Relaxed point defects in InGa3Te4 (Pm)

Each is one defect in a periodic cell, named by the atoms that it adds and removes. Nearby atoms may have rearranged, and its site needn't be the most stable one. Unless it was free, the lattice is the bulk crystal's, which may come from another functional.

One interstitial Te atom (Ga27In9Te37, charge -3, atomic moments summing to 0.6 μB), relaxed in r2SCAN+rVV10:
73
Lattice="2.4023 0 -10.374 0 -12.4084 0 -17.7916 0 -0.1231" pbc="T T T"
Ga -0.453 -10.322 -9.72
Ga -9.142 -8.286 -9.56
Ga -0.34 -6.198 -9.637
Ga -9.117 -4.164 -9.55
Ga -0.335 -2.025 -9.635
Ga -9.156 -0.038 -9.55
Te 1.152 -12.339 -8.992
Te 1.143 -8.296 -8.978
Te 1.143 -4.116 -8.782
Te -4.189 -8.205 -8.707
Te -7.656 -6.238 -8.664
Te -4.103 -4.108 -8.699
Te -7.664 -2.084 -8.661
Te -4.18 -0.01 -8.693
Te -12.893 -10.36 -8.591
Te -7.708 -10.369 -8.648
Ga -2.547 -10.299 -8.533
Te -12.879 -6.187 -8.462
Ga -2.436 -6.187 -8.4
Te -12.891 -2.139 -8.436
Ga -2.424 -2.023 -8.386
Ga -11.231 -8.281 -8.317
Ga -11.181 -4.158 -8.25
Ga -11.247 -0.035 -8.308
Ga -8.729 -10.353 -6.163
In 0.23 -8.205 -6.185
Ga -8.68 -6.215 -6.191
Ga -8.692 -2.063 -6.182
In 0.248 -12.381 -6.148
Te -1.785 -10.297 -6.088
In 0.174 -4.097 -6.04
Te -10.371 -8.263 -5.8
Te -1.789 -6.174 -5.835
Te -1.775 -2.022 -5.82
Te -10.396 -0.029 -5.79
Te -10.325 -4.156 -5.748
Te -4.911 -8.29 -4.758
Te -4.884 -4.15 -4.755
Te -13.403 -10.378 -4.703
Te -4.9 -0.019 -4.748
Te -13.558 -6.256 -4.569
Te -13.508 -2.175 -4.541
In -15.461 -12.394 -4.403
In -6.812 -10.368 -4.42
In -15.553 -8.467 -4.379
In -6.799 -6.217 -4.438
In -6.801 -2.093 -4.436
In -15.497 -4.203 -4.313
Te 0.151 -10.442 -3.482
Ga -4.308 -8.227 -2.171
Ga -4.202 -4.139 -2.188
Ga -4.299 -0.051 -2.164
Ga -12.925 -10.376 -2.104
Te -2.753 -10.338 -1.966
Ga -12.872 -6.18 -2.023
Ga -12.864 -2.206 -1.982
Te -2.538 -6.21 -1.922
Te -2.532 -2.067 -1.918
Te -11.231 -8.303 -1.795
Te -7.871 -6.154 -1.784
Te -11.097 -4.192 -1.773
Te -7.862 -2.101 -1.773
Te -11.25 -0.049 -1.784
Te -7.819 -10.339 -1.735
Te -16.378 -8.175 -1.585
Te -16.485 -4.184 -1.597
Te -16.338 -0.213 -1.603
Ga -6.31 -4.128 -0.97
Ga -15.033 -10.386 -0.889
Ga -6.385 -8.206 -0.949
Ga -6.376 -0.05 -0.936
Ga -14.924 -6.184 -0.726
Ga -14.92 -2.199 -0.697

In in place of one Ga atom (Ga26In10Te36, charge -2), relaxed in r2SCAN+rVV10:
72
Lattice="2.4023 0 -10.374 0 -12.4084 0 -17.7916 0 -0.1231" pbc="T T T"
Ga -9.139 -12.393 -9.635
Ga -0.289 -10.308 -9.586
Ga -9.199 -8.28 -9.597
Ga -0.275 -6.161 -9.594
Ga -9.154 -4.175 -9.565
Ga -0.279 -2.052 -9.595
Te -7.608 -10.31 -9.033
Te 1.233 -12.384 -8.787
Te 1.228 -8.242 -8.776
Te 1.252 -4.104 -8.776
Te -7.703 -6.243 -8.658
Te -4.055 -12.399 -8.575
Te -12.915 -10.382 -8.593
Te -4.047 -8.245 -8.596
Te -12.963 -6.273 -8.608
Te -4.062 -4.116 -8.632
Te -12.909 -2.102 -8.614
Te -7.756 -2.101 -8.61
Ga -2.374 -6.176 -8.368
Ga -11.265 -4.22 -8.369
Ga -2.376 -2.053 -8.365
Ga -2.382 -10.329 -8.348
Ga -11.193 -0.026 -8.321
Ga -11.212 -8.324 -8.244
In -7.604 -11.808 -6.56
Ga -8.784 -6.357 -6.172
In 0.228 -12.407 -6.109
In 0.214 -8.254 -6.109
In 0.223 -4.116 -6.115
Ga -8.852 -2.19 -6.113
Te -1.674 -10.332 -5.782
Te -10.355 -8.4 -5.802
Te -1.68 -6.174 -5.802
Te -10.471 -4.298 -5.828
Te -1.688 -2.06 -5.796
Te -10.497 -0.109 -5.796
Te -13.636 -10.351 -4.688
Te -4.785 -8.174 -4.664
Te -13.678 -6.216 -4.69
Te -4.917 -4.062 -4.716
Te -13.664 -2.122 -4.686
Te -4.823 -12.311 -4.575
In -6.995 -10.047 -4.477
In -6.811 -6.177 -4.457
In -6.813 -1.928 -4.462
In -15.553 -8.293 -4.372
In -15.53 -0.021 -4.374
In -15.585 -4.164 -4.346
Ga -4.172 -4.088 -2.163
Ga -4.116 -12.357 -2.089
Ga -12.965 -10.349 -2.109
Ga -4.143 -8.223 -2.122
Ga -13.007 -6.216 -2.116
Ga -13 -2.112 -2.114
Te -11.318 -8.251 -1.887
Te -2.457 -6.144 -1.859
Te -2.448 -2.049 -1.853
Te -11.326 -0.056 -1.908
Te -2.431 -10.282 -1.836
Te -11.308 -4.167 -1.845
Te -7.715 -10.3 -1.673
Te -16.582 -8.321 -1.709
Te -7.746 -6.182 -1.707
Te -16.619 -4.171 -1.688
Te -7.749 -2.008 -1.695
Te -16.572 -0.023 -1.71
Ga -6.217 -12.362 -0.868
Ga -15.053 -10.373 -0.852
Ga -6.233 -8.25 -0.881
Ga -15.096 -6.241 -0.864
Ga -6.259 -4.096 -0.921
Ga -15.09 -2.113 -0.873

In in place of one Te atom (Ga27In10Te35, charge +1), relaxed in r2SCAN+rVV10:
72
Lattice="2.4023 0 -10.374 0 -12.4084 0 -17.7916 0 -0.1231" pbc="T T T"
Ga -9.209 -4.135 -9.693
Ga -9.216 -12.348 -9.625
Ga -0.241 -10.349 -9.588
Ga -9.204 -8.332 -9.629
Ga -0.232 -6.223 -9.601
Ga -0.231 -2.054 -9.595
Te -7.723 -6.21 -8.832
Te 1.285 -4.14 -8.836
Te -7.736 -2.057 -8.822
Te 1.285 -12.401 -8.742
Te -7.671 -10.343 -8.75
Te 1.282 -8.29 -8.75
Te -4.032 -8.273 -8.639
Te -12.953 -6.204 -8.559
Te -3.991 -4.148 -8.605
Te -12.953 -2.08 -8.561
Te -4.032 -0.02 -8.636
Ga -2.355 -10.351 -8.384
Te -12.996 -10.339 -8.364
Ga -2.315 -6.234 -8.352
Ga -11.256 -4.141 -8.394
Ga -11.268 -8.264 -8.349
Ga -2.315 -2.056 -8.345
Ga -11.277 -0.012 -8.339
Ga -8.591 -6.112 -6.287
Ga -8.601 -2.16 -6.276
Ga -8.604 -10.344 -6.231
In 0.276 -4.142 -6.178
In 0.285 -12.33 -6.065
In 0.272 -8.375 -6.09
Te -10.252 -8.228 -5.864
Te -10.373 -4.14 -5.884
Te -10.263 -0.043 -5.851
Te -1.727 -10.354 -5.793
Te -1.576 -6.239 -5.772
Te -1.582 -2.055 -5.766
In -12.596 -10.319 -5.19
Te -4.852 -8.271 -4.716
Te -13.782 -6.459 -4.657
Te -4.789 -4.143 -4.703
Te -13.779 -1.81 -4.66
Te -4.856 -0.01 -4.717
In -6.757 -10.346 -4.398
In -6.741 -6.182 -4.434
In -15.535 -4.131 -4.391
In -6.74 -2.104 -4.434
In -15.591 -8.728 -4.159
In -15.565 -11.932 -4.143
Ga -13.348 -10.359 -2.112
Ga -4.16 -8.274 -2.14
Ga -13.084 -6.248 -2.108
Ga -4.144 -4.143 -2.118
Ga -13.089 -2.029 -2.111
Ga -4.157 -0.018 -2.14
Te -11.427 -4.136 -1.96
Te -11.467 -12.325 -1.907
Te -2.476 -10.349 -1.871
Te -11.47 -8.366 -1.914
Te -2.461 -6.217 -1.875
Te -2.454 -2.071 -1.87
Te -7.777 -6.211 -1.752
Te -7.772 -2.091 -1.753
Te -7.776 -10.358 -1.723
Te -16.607 -4.148 -1.731
Te -16.769 -8.258 -1.603
Te -16.786 -0.04 -1.61
Ga -6.261 -8.28 -0.922
Ga -6.252 -4.15 -0.901
Ga -15.173 -2.055 -0.851
Ga -6.258 -0.026 -0.919
Ga -15.166 -6.232 -0.846
Ga -15.359 -10.363 -0.708

In in place of one Te atom (Ga27In10Te35, charge +3), relaxed in r2SCAN+rVV10:
72
Lattice="2.4023 0 -10.374 0 -12.4084 0 -17.7916 0 -0.1231" pbc="T T T"
Ga -0.264 -10.34 -9.657
Ga -0.256 -6.186 -9.652
Ga -0.25 -2.064 -9.656
Ga -9.204 -4.146 -9.64
Ga -9.155 -12.375 -9.524
Ga -9.153 -8.318 -9.537
Te 1.285 -12.398 -8.875
Te 1.271 -8.274 -8.873
Te 1.289 -4.131 -8.885
Te -7.633 -10.344 -8.682
Te -7.734 -6.201 -8.712
Te -7.741 -2.087 -8.694
Te -4.025 -8.267 -8.63
Te -12.965 -6.221 -8.592
Te -3.997 -4.137 -8.611
Te -12.963 -2.069 -8.584
Te -4.03 -0.015 -8.637
Ga -11.294 -12.406 -8.354
Te -13.029 -10.348 -8.42
Ga -2.36 -10.35 -8.403
Ga -11.296 -8.29 -8.376
Ga -2.323 -6.219 -8.363
Ga -11.281 -4.146 -8.382
Ga -2.32 -2.056 -8.372
In 0.235 -12.357 -6.232
Ga -8.62 -10.346 -6.181
In 0.217 -8.35 -6.244
Ga -8.685 -6.111 -6.184
In 0.299 -4.139 -6.226
Ga -8.699 -2.161 -6.176
Te -10.351 -8.297 -5.852
Te -10.358 -12.385 -5.826
Te -1.71 -10.356 -5.81
Te -1.574 -6.219 -5.776
Te -10.466 -4.141 -5.839
Te -1.585 -2.073 -5.794
In -12.561 -10.305 -4.827
Te -4.897 -0.014 -4.751
Te -4.888 -8.256 -4.745
Te -13.727 -6.44 -4.696
Te -4.903 -4.135 -4.747
Te -13.713 -1.845 -4.689
In -15.58 -12.031 -4.357
In -6.763 -10.338 -4.364
In -15.595 -8.666 -4.355
In -6.8 -6.21 -4.367
In -15.508 -4.135 -4.43
In -6.802 -2.066 -4.366
Ga -4.176 -8.264 -2.175
Ga -4.178 -4.134 -2.175
Ga -4.175 -0.013 -2.181
Ga -13.057 -6.247 -2.119
Ga -13.055 -2.045 -2.114
Te -2.497 -10.344 -1.926
Te -11.342 -8.322 -1.855
Te -2.49 -6.203 -1.921
Te -11.392 -4.146 -1.912
Te -2.482 -2.072 -1.927
Te -11.346 -12.384 -1.839
Te -16.578 -4.148 -1.767
Te -7.769 -10.354 -1.694
Te -16.676 -8.287 -1.714
Te -7.794 -6.212 -1.688
Te -7.798 -2.083 -1.689
Te -16.668 -0.024 -1.717
Ga -13.027 -10.356 -1.547
Ga -6.255 -8.281 -0.909
Ga -15.142 -6.23 -0.87
Ga -6.253 -4.152 -0.897
Ga -15.139 -2.073 -0.863
Ga -6.253 -0.028 -0.913
Ga -15.352 -10.359 -0.738

In in place of one Te atom (Ga27In10Te35, charge -1), relaxed in r2SCAN+rVV10:
72
Lattice="2.4023 0 -10.374 0 -12.4084 0 -17.7916 0 -0.1231" pbc="T T T"
Ga -0.308 -10.343 -9.598
Ga -9.064 -8.291 -9.568
Ga -0.32 -6.201 -9.594
Ga -9.062 -4.114 -9.571
Ga -0.309 -2.056 -9.602
Ga -8.803 0.001 -9.62
Te 1.236 -12.405 -8.837
Te 1.2 -8.267 -8.796
Te 1.201 -4.133 -8.803
Te -12.777 -10.387 -8.736
Te -12.777 -2.026 -8.733
Te -4.085 -8.278 -8.566
Te -12.877 -6.202 -8.618
Te -7.643 -6.203 -8.624
Te -4.081 -4.137 -8.573
Te -7.595 -10.282 -8.494
Te -7.592 -2.123 -8.5
Ga -10.995 0 -8.473
Te -4.069 -0.003 -8.54
Ga -11.194 -8.281 -8.409
Ga -2.407 -6.21 -8.362
Ga -11.19 -4.126 -8.407
Ga -2.385 -10.341 -8.337
Ga -2.383 -2.073 -8.336
Ga -8.74 -6.206 -6.172
Ga -8.772 -10.338 -6.103
In 0.189 -8.237 -6.107
In 0.196 -4.178 -6.112
Ga -8.769 -2.074 -6.108
In 0.277 -0.002 -6.128
Te -1.67 -10.355 -5.781
Te -10.434 -8.258 -5.845
Te -1.764 -6.206 -5.791
Te -10.431 -4.154 -5.842
Te -1.667 -2.06 -5.78
Te -10.436 -0.004 -5.821
Te -13.648 -10.264 -4.824
Te -13.646 -2.145 -4.825
Te -4.97 -8.286 -4.656
Te -4.974 -4.115 -4.664
Te -4.984 -12.401 -4.642
Te -13.615 -6.203 -4.637
In -15.563 -8.238 -4.38
In -6.882 -6.203 -4.356
In -15.561 -4.168 -4.381
In -15.443 -0.002 -4.429
In -6.915 -10.337 -4.305
In -6.911 -2.059 -4.313
Ga -12.727 -10.316 -2.317
Ga -12.737 -2.091 -2.31
Ga -4.236 -12.402 -2.094
Ga -4.237 -8.286 -2.106
Ga -12.943 -6.2 -2.05
Ga -4.245 -4.109 -2.113
Te -2.528 -10.341 -1.875
Te -2.564 -6.199 -1.87
Te -2.533 -2.059 -1.88
Te -11.215 -8.186 -1.841
Te -11.211 -4.219 -1.841
Te -16.437 -0.011 -1.769
In -11.347 -0.002 -1.809
Te -16.545 -8.312 -1.709
Te -16.554 -4.118 -1.714
Te -7.865 -10.374 -1.597
Te -7.796 -6.21 -1.632
Te -7.872 -2.032 -1.611
Ga -14.849 -10.347 -1.031
Ga -14.854 -2.096 -1.032
Ga -15.08 -6.21 -0.902
Ga -6.311 -8.295 -0.837
Ga -6.321 -4.118 -0.844
Ga -6.306 -0.003 -0.812

In in place of one Te atom (Ga27In10Te35, charge -3), loosely relaxed in r2SCAN+rVV10:
72
Lattice="2.4023 0 -10.374 0 -12.4084 0 -17.7916 0 -0.1231" pbc="T T T"
Ga -9.055 0.001 -10.175
Ga -0.278 -10.341 -9.619
Ga -0.281 -6.199 -9.632
Ga -0.283 -2.054 -9.616
Ga -9.148 -8.277 -9.528
Ga -9.139 -4.114 -9.528
Te 1.24 -12.404 -8.81
Te 1.227 -8.268 -8.808
Te 1.225 -4.129 -8.807
Te -12.892 -10.369 -8.634
Te -7.741 -10.337 -8.609
Te -4.054 -8.276 -8.578
Te -12.953 -6.199 -8.567
Te -7.705 -6.199 -8.59
Te -4.048 -4.144 -8.579
Te -7.724 -2.06 -8.606
Te -12.889 -2.038 -8.632
Ga -11.022 0 -8.587
Te -4.067 0 -8.584
Ga -2.365 -10.342 -8.368
Ga -11.28 -8.293 -8.362
Ga -2.367 -6.213 -8.378
Ga -11.272 -4.109 -8.363
Ga -2.369 -2.067 -8.364
Ga -8.8 -10.35 -6.191
Ga -8.793 -6.203 -6.151
Ga -8.789 -2.055 -6.188
In 0.29 -12.406 -6.086
In 0.267 -8.254 -6.089
In 0.259 -4.154 -6.096
Te -10.474 -0.001 -5.912
Te -1.659 -10.338 -5.811
Te -10.458 -8.273 -5.797
Te -1.691 -6.208 -5.817
Te -10.453 -4.132 -5.799
Te -1.662 -2.067 -5.807
Te -4.97 -8.28 -4.657
Te -4.967 -4.132 -4.657
Te -4.974 0 -4.67
Te -13.631 -10.333 -4.627
Te -13.637 -6.193 -4.602
Te -13.651 -2.081 -4.635
In -6.938 -10.349 -4.371
In -6.904 -6.208 -4.351
In -6.932 -2.063 -4.362
In -15.494 -12.404 -4.309
In -15.507 -8.29 -4.324
In -15.531 -4.12 -4.317
In -10.528 0 -2.418
Ga -4.225 -12.395 -2.122
Ga -4.182 -8.26 -2.11
Ga -4.169 -4.144 -2.117
Ga -12.663 -10.724 -2.033
Ga -12.973 -6.19 -1.997
Ga -12.664 -1.69 -2.038
Te -2.496 -10.351 -1.898
Te -2.448 -6.199 -1.909
Te -2.505 -2.041 -1.896
Te -11.346 -8.256 -1.773
Te -11.321 -4.15 -1.773
Te -16.557 -8.302 -1.696
Te -16.603 -4.119 -1.696
Te -16.564 -0.008 -1.687
Te -7.837 -10.34 -1.632
Te -7.782 -6.216 -1.613
Te -7.796 -2.111 -1.614
Ga -14.887 -10.371 -0.941
Ga -6.265 -8.296 -0.856
Ga -15.123 -6.199 -0.861
Ga -6.242 -4.158 -0.852
Ga -14.894 -2.068 -0.944
Ga -6.311 -0.004 -0.866

In in place of one Te atom (Ga27In10Te35, charge -2, atomic moments summing to 0.5 μB), loosely relaxed in r2SCAN+rVV10:
72
Lattice="2.4023 0 -10.374 0 -12.4084 0 -17.7916 0 -0.1231" pbc="T T T"
Ga -8.931 -0.007 -9.89
Ga -0.305 -10.341 -9.596
Ga -9.086 -8.278 -9.554
Ga -0.314 -6.203 -9.607
Ga -9.083 -4.122 -9.554
Ga -0.308 -2.053 -9.596
Te 1.231 -12.403 -8.825
Te 1.21 -8.266 -8.801
Te 1.201 -4.135 -8.805
Te -12.812 -10.376 -8.703
Te -12.819 -2.039 -8.691
Te -7.67 -10.315 -8.551
Te -4.085 -8.285 -8.562
Te -12.911 -6.202 -8.606
Te -7.657 -6.201 -8.602
Te -4.078 -4.136 -8.561
Te -7.656 -2.091 -8.551
Te -4.088 -0.002 -8.553
Ga -11.004 -0.008 -8.513
Ga -11.222 -8.277 -8.399
Ga -2.405 -6.215 -8.368
Ga -11.218 -4.128 -8.396
Ga -2.389 -10.346 -8.338
Ga -2.39 -2.065 -8.338
Ga -8.791 -10.341 -6.151
Ga -8.759 -6.206 -6.162
In 0.222 -8.243 -6.097
In 0.22 -4.166 -6.102
Ga -8.782 -2.068 -6.149
In 0.287 -0.001 -6.107
Te -10.452 -0.004 -5.852
Te -1.663 -10.351 -5.786
Te -10.449 -8.261 -5.83
Te -1.736 -6.206 -5.8
Te -10.442 -4.149 -5.829
Te -1.666 -2.059 -5.785
Te -13.628 -10.29 -4.765
Te -13.633 -2.118 -4.751
Te -5.002 -12.406 -4.644
Te -4.983 -8.286 -4.645
Te -13.617 -6.2 -4.63
Te -4.983 -4.122 -4.65
In -15.527 -8.264 -4.363
In -15.536 -4.142 -4.36
In -15.444 0.001 -4.389
In -6.945 -10.34 -4.327
In -6.9 -6.206 -4.341
In -6.939 -2.065 -4.326
Ga -12.658 -10.487 -2.215
Ga -12.667 -1.899 -2.19
In -10.837 -12.398 -2.135
Ga -4.257 -12.399 -2.097
Ga -4.228 -8.278 -2.096
Ga -4.231 -4.121 -2.103
Ga -12.95 -6.191 -2.035
Te -2.531 -10.353 -1.874
Te -2.53 -6.198 -1.881
Te -2.541 -2.047 -1.874
Te -11.256 -8.198 -1.814
Te -11.248 -4.195 -1.81
Te -16.522 -8.325 -1.703
Te -16.553 -4.106 -1.708
Te -16.466 -0.008 -1.738
Te -7.893 -10.363 -1.609
Te -7.807 -6.214 -1.616
Te -7.876 -2.064 -1.608
Ga -14.829 -10.374 -0.995
Ga -14.842 -2.072 -0.99
Ga -15.092 -6.205 -0.893
Ga -6.314 -8.302 -0.841
Ga -6.311 -4.132 -0.836
Ga -6.343 -0.003 -0.834

Ga in place of one In atom (Ga28In8Te36, charge -2), relaxed in r2SCAN+rVV10:
72
Lattice="2.4023 0 -10.374 0 -12.4084 0 -17.7916 0 -0.1231" pbc="T T T"
Ga -0.255 -2.024 -9.655
Ga -0.287 -10.381 -9.571
Ga -9.148 -8.274 -9.595
Ga -0.283 -6.194 -9.599
Ga -9.171 -4.183 -9.542
Ga -9.153 -0.018 -9.541
Te 1.289 -0.003 -8.9
Te 1.245 -4.118 -8.848
Te -7.689 -10.345 -8.68
Te 1.179 -8.281 -8.729
Te -4.037 -8.242 -8.663
Te -7.682 -6.225 -8.696
Te -4.065 -12.391 -8.647
Te -12.952 -6.217 -8.618
Te -4.023 -4.076 -8.591
Te -12.934 -2.063 -8.643
Te -7.734 -2.102 -8.611
Te -12.947 -10.341 -8.545
Ga -11.248 -8.277 -8.373
Ga -2.367 -6.161 -8.353
Ga -2.314 -2.001 -8.36
Ga -11.256 -12.4 -8.332
Ga -2.38 -10.326 -8.327
Ga -11.278 -4.141 -8.341
Ga -8.708 -10.286 -6.186
Ga -8.751 -6.122 -6.168
In 0.416 -12.068 -6.057
In 0.266 -3.997 -6.149
Ga -8.793 -2.099 -6.123
In 0.11 -8.29 -6.048
Te -10.43 -8.265 -5.856
Te -10.386 -12.371 -5.809
Te -1.664 -6.076 -5.793
Te -10.559 -4.107 -5.787
Te -1.565 -1.884 -5.835
Te -1.923 -10.237 -5.73
Te -4.777 -8.309 -4.766
Te -13.671 -6.344 -4.675
Te -4.913 -4.187 -4.693
Te -13.447 -2.121 -4.705
Te -4.934 -0.073 -4.734
Te -13.706 -10.549 -4.601
In -6.76 -10.325 -4.459
In -15.443 -4.129 -4.458
In -15.6 -8.464 -4.366
In -6.839 -6.331 -4.385
In -6.856 -2.155 -4.38
Ga -15.487 -0.249 -4.367
Ga -4.156 -8.28 -2.182
Ga -4.182 -4.156 -2.154
Ga -4.178 -0.026 -2.177
Ga -13.014 -10.415 -2.063
Ga -12.991 -6.265 -2.107
Ga -12.948 -2.106 -2.114
Te -2.499 -10.357 -1.862
Te -11.313 -8.333 -1.86
Te -2.467 -6.212 -1.88
Te -2.486 -2.089 -1.941
Te -11.298 -4.195 -1.803
Te -16.543 -4.148 -1.78
Te -16.558 -0.021 -1.776
Te -11.271 -0.034 -1.792
Te -7.737 -10.325 -1.747
Te -16.607 -8.323 -1.673
Te -7.786 -2.081 -1.661
Te -7.791 -6.187 -1.627
Ga -6.24 -8.24 -0.933
Ga -15.102 -6.239 -0.902
Ga -6.246 -4.142 -0.866
Ga -15.074 -2.057 -0.932
Ga -6.253 -0.004 -0.917
Ga -15.117 -10.405 -0.835

Ga in place of one Te atom (Ga28In9Te35, charge +1), relaxed in r2SCAN+rVV10:
72
Lattice="2.4023 0 -10.374 0 -12.4084 0 -17.7916 0 -0.1231" pbc="T T T"
Ga -9.255 -12.322 -9.617
Ga -0.24 -10.346 -9.606
Ga -9.218 -8.32 -9.625
Ga -0.239 -6.219 -9.619
Ga -9.23 -4.119 -9.641
Ga -0.239 -2.065 -9.608
Te 1.288 -8.287 -8.789
Te -7.753 -6.2 -8.777
Te 1.284 -4.144 -8.847
Te -7.794 -2.022 -8.751
Te 1.278 0 -8.765
Te -7.706 -10.329 -8.713
Te -4.026 -8.28 -8.626
Te -12.98 -6.199 -8.575
Te -3.982 -4.157 -8.591
Te -12.986 -2.06 -8.565
Te -4.027 -0.021 -8.62
Ga -2.344 -10.355 -8.382
Te -13.026 -10.314 -8.381
Ga -11.289 -8.243 -8.354
Ga -11.299 -4.127 -8.38
Ga -11.315 -12.397 -8.329
Ga -2.303 -6.245 -8.341
Ga -2.313 -2.062 -8.343
Ga -8.658 -10.326 -6.199
Ga -8.644 -6.098 -6.243
In 0.29 -4.158 -6.182
Ga -8.695 -2.103 -6.215
In 0.29 -12.35 -6.09
In 0.347 -8.394 -6.093
Te -10.431 -4.124 -5.859
Te -10.38 -12.376 -5.814
Te -1.689 -10.349 -5.795
Te -10.323 -8.229 -5.838
Te -1.539 -6.27 -5.765
Te -1.573 -2.073 -5.766
Ga -12.604 -10.161 -5.387
Te -4.886 -8.266 -4.718
Te -13.738 -6.448 -4.661
Te -4.849 -4.124 -4.706
Te -4.884 -0.007 -4.713
Te -13.74 -1.862 -4.648
In -6.79 -10.342 -4.382
In -6.777 -6.183 -4.407
In -15.523 -4.153 -4.395
In -6.799 -2.073 -4.398
In -15.534 -12.012 -4.191
In -15.458 -8.795 -4.19
Ga -13.319 -10.331 -2.189
Ga -4.171 -8.273 -2.146
Ga -13.058 -6.25 -2.104
Ga -4.162 -4.136 -2.128
Ga -13.072 -2.038 -2.088
Ga -4.168 -0.01 -2.14
Te -11.469 -12.321 -1.895
Te -2.481 -10.346 -1.887
Te -11.433 -8.356 -1.904
Te -2.476 -6.213 -1.896
Te -11.407 -4.136 -1.907
Te -2.468 -2.068 -1.885
Te -7.786 -10.356 -1.697
Te -16.738 -8.259 -1.676
Te -7.785 -6.209 -1.722
Te -16.609 -4.154 -1.742
Te -7.789 -2.08 -1.702
Te -16.745 -0.033 -1.637
Ga -6.262 -8.281 -0.909
Ga -15.156 -6.237 -0.867
Ga -6.254 -4.145 -0.885
Ga -15.17 -2.069 -0.854
Ga -6.257 -0.018 -0.902
Ga -15.314 -10.34 -0.747

Ga in place of one Te atom (Ga28In9Te35, charge +3), relaxed in r2SCAN+rVV10:
72
Lattice="2.4023 0 -10.374 0 -12.4084 0 -17.7916 0 -0.1231" pbc="T T T"
Ga -0.26 -10.319 -9.662
Ga -0.249 -6.17 -9.656
Ga -0.242 -2.04 -9.667
Ga -9.173 -8.288 -9.551
Ga -9.216 -4.146 -9.624
Ga -9.153 -12.359 -9.452
Te 1.288 -12.376 -8.879
Te 1.27 -8.257 -8.865
Te 1.295 -4.108 -8.895
Te -7.644 -10.31 -8.668
Te -7.745 -6.195 -8.687
Te -7.738 -2.09 -8.681
Te -4.021 -12.405 -8.645
Te -4.008 -8.242 -8.633
Te -12.976 -6.214 -8.586
Te -3.998 -4.111 -8.61
Te -12.972 -2.055 -8.581
Ga -11.326 -12.385 -8.358
Te -13.033 -10.335 -8.442
Ga -2.353 -10.329 -8.407
Ga -11.299 -8.285 -8.36
Ga -2.316 -6.183 -8.369
Ga -11.293 -4.143 -8.374
Ga -2.311 -2.037 -8.381
In 0.257 -12.331 -6.228
Ga -8.639 -10.251 -6.168
In 0.215 -8.318 -6.237
Ga -8.753 -6.197 -6.171
In 0.302 -4.094 -6.24
Ga -8.694 -2.202 -6.161
Te -10.311 -12.374 -5.839
Te -1.706 -10.337 -5.811
Te -10.441 -8.307 -5.83
Te -1.565 -6.177 -5.78
Te -10.479 -4.156 -5.831
Te -1.58 -2.036 -5.799
Te -4.908 -12.407 -4.763
Te -4.883 -8.23 -4.75
Te -4.911 -4.134 -4.755
Te -13.736 -6.422 -4.688
Te -13.724 -1.769 -4.679
Ga -12.459 -11.129 -4.39
In -6.761 -10.309 -4.37
In -15.604 -8.629 -4.353
In -6.833 -6.2 -4.389
In -15.519 -4.136 -4.424
In -6.795 -2.062 -4.358
In -15.574 -11.891 -4.346
Ga -4.17 -12.405 -2.191
Ga -4.17 -8.243 -2.182
Ga -4.18 -4.12 -2.181
Ga -13.06 -6.254 -2.113
Ga -13.06 -2.049 -2.098
Te -2.496 -10.328 -1.934
Te -11.341 -8.32 -1.857
Te -2.484 -6.182 -1.925
Te -11.4 -4.148 -1.899
Te -2.48 -2.058 -1.941
Te -11.327 -12.4 -1.79
Te -16.576 -4.137 -1.765
Te -7.757 -10.331 -1.697
Te -16.679 -8.271 -1.714
Te -7.793 -6.191 -1.688
Te -7.785 -2.065 -1.685
Te -16.688 -0.014 -1.737
Ga -13.048 -10.335 -1.606
Ga -6.247 -8.249 -0.913
Ga -15.141 -6.225 -0.857
Ga -6.249 -4.139 -0.894
Ga -15.157 -2.051 -0.864
Ga -6.244 -0.003 -0.919
Ga -15.364 -10.36 -0.742

Ga in place of one Te atom (Ga28In9Te35, charge -3), loosely relaxed in r2SCAN+rVV10:
72
Lattice="2.4023 0 -10.374 0 -12.4084 0 -17.7916 0 -0.1231" pbc="T T T"
Ga -9.065 -12.406 -10.118
Ga -0.296 -10.343 -9.623
Ga -9.154 -8.279 -9.554
Ga -0.303 -6.203 -9.629
Ga -9.145 -4.115 -9.557
Ga -0.298 -2.057 -9.622
Te 1.226 -12.405 -8.822
Te 1.214 -8.27 -8.815
Te 1.211 -4.133 -8.818
Te -12.885 -10.372 -8.65
Te -7.742 -10.334 -8.616
Te -4.072 -8.28 -8.587
Te -12.952 -6.199 -8.584
Te -7.714 -6.199 -8.609
Te -4.071 -4.144 -8.583
Te -7.729 -2.062 -8.617
Te -12.881 -2.035 -8.644
Te -4.077 -0.005 -8.586
Ga -11.026 -12.407 -8.534
Ga -2.382 -10.344 -8.374
Ga -11.28 -8.292 -8.378
Ga -2.388 -6.213 -8.382
Ga -11.271 -4.11 -8.381
Ga -2.384 -2.073 -8.372
Ga -8.809 -10.359 -6.197
Ga -8.798 -6.205 -6.17
Ga -8.8 -2.05 -6.196
In 0.261 -8.262 -6.092
In 0.259 -4.149 -6.097
In 0.285 0 -6.094
Te -10.475 -0.003 -5.863
Te -1.672 -10.344 -5.816
Te -10.462 -8.274 -5.816
Te -1.693 -6.207 -5.821
Te -10.458 -4.134 -5.819
Te -1.672 -2.066 -5.815
Te -4.986 -8.286 -4.666
Te -4.981 -4.134 -4.667
Te -13.634 -2.075 -4.653
Te -4.994 -0.004 -4.675
Te -13.622 -10.337 -4.645
Te -13.64 -6.199 -4.622
In -6.955 -10.35 -4.374
In -6.917 -6.211 -4.364
In -6.948 -2.072 -4.37
In -15.489 -12.407 -4.326
In -15.506 -8.297 -4.329
In -15.519 -4.112 -4.322
Ga -10.707 0.001 -2.199
Ga -4.264 -12.404 -2.121
Ga -12.642 -10.75 -2.063
Ga -4.223 -8.276 -2.113
Ga -4.216 -4.138 -2.117
Ga -12.639 -1.664 -2.067
Ga -12.96 -6.197 -2.022
Te -2.529 -10.36 -1.902
Te -2.504 -6.202 -1.906
Te -2.537 -2.046 -1.901
Te -11.335 -8.27 -1.797
Te -11.317 -4.139 -1.8
Te -16.55 -8.305 -1.699
Te -16.577 -4.114 -1.695
Te -16.551 -0.009 -1.704
Te -7.897 -10.361 -1.647
Te -7.808 -6.222 -1.628
Te -7.858 -2.098 -1.631
Ga -14.864 -10.376 -0.962
Ga -14.865 -2.055 -0.961
Ga -6.313 -8.321 -0.872
Ga -15.105 -6.203 -0.876
Ga -6.296 -4.141 -0.862
Ga -6.356 -0.009 -0.874
